Relaxed structures from a DFT study of the reaction H2* → 2 H* on Mo(110) precovered with 10.7 O per nm²

They can include metastable forms and reference structures, such as a clean host or a free molecule. Learned potentials proposed many of the starting structures, and made any amorphous part.

A slab (Mo64O12), relaxed in rev-vdW-DF2 with the first 32 atoms held:
76
Lattice="10.9074 0 0 -3.6358 10.2836 0 0 0 22.5" pbc="T T F"
Mo 0 0 6
Mo 2.727 0 6
Mo 5.454 0 6
Mo 8.181 0 6
Mo -0.909 2.571 6
Mo 1.818 2.571 6
Mo 4.545 2.571 6
Mo 7.272 2.571 6
Mo -1.818 5.142 6
Mo 0.909 5.142 6
Mo 3.636 5.142 6
Mo 6.363 5.142 6
Mo -2.727 7.713 6
Mo 0 7.713 6
Mo 2.727 7.713 6
Mo 5.454 7.713 6
Mo 0.909 1.285 8.226
Mo 3.636 1.285 8.226
Mo 6.363 1.285 8.226
Mo 9.089 1.285 8.226
Mo 0 3.856 8.226
Mo 2.727 3.856 8.226
Mo 5.454 3.856 8.226
Mo 8.181 3.856 8.226
Mo -0.909 6.427 8.226
Mo 1.818 6.427 8.226
Mo 4.545 6.427 8.226
Mo 7.272 6.427 8.226
Mo -1.818 8.998 8.226
Mo 0.909 8.998 8.226
Mo 3.636 8.998 8.226
Mo 6.363 8.998 8.226
Mo 7.281 2.552 10.431
Mo 6.359 5.141 10.437
Mo 4.581 10.265 10.41
Mo 2.735 0.001 10.483
Mo 5.461 0.015 10.461
Mo -0.902 2.552 10.481
Mo 1.836 2.555 10.475
Mo 4.551 2.574 10.5
Mo -1.81 5.123 10.486
Mo 0.942 5.115 10.488
Mo 3.685 5.141 10.464
Mo -2.718 7.704 10.478
Mo 0.033 7.689 10.495
Mo 2.768 7.701 10.487
Mo 5.46 7.722 10.451
Mo -3.631 10.278 10.466
Mo 6.474 1.221 12.557
Mo 7.309 6.465 12.637
Mo 0.921 8.912 12.645
Mo 0.982 1.218 12.704
Mo 9.087 1.361 12.671
Mo 2.755 3.74 12.695
Mo 0.1 3.814 12.731
Mo 5.551 3.797 12.668
Mo 8.203 3.937 12.655
Mo 1.895 6.248 12.749
Mo -0.804 6.38 12.736
Mo -1.799 8.918 12.728
Mo 3.619 8.97 12.659
Mo 6.35 9.07 12.726
Mo 4.723 6.396 12.767
Mo 3.72 1.041 12.883
O 5.128 2.113 13.807
O 4.114 4.782 13.817
O 2.267 7.94 13.814
O 2.277 0.27 13.949
O 10.373 0.429 13.887
O 1.446 2.863 13.907
O 9.488 2.979 13.856
O 8.591 5.546 13.862
O -0.436 8.039 13.9
O 4.947 8.04 13.869
O 7.657 8.058 13.878
O 0.492 5.445 13.95
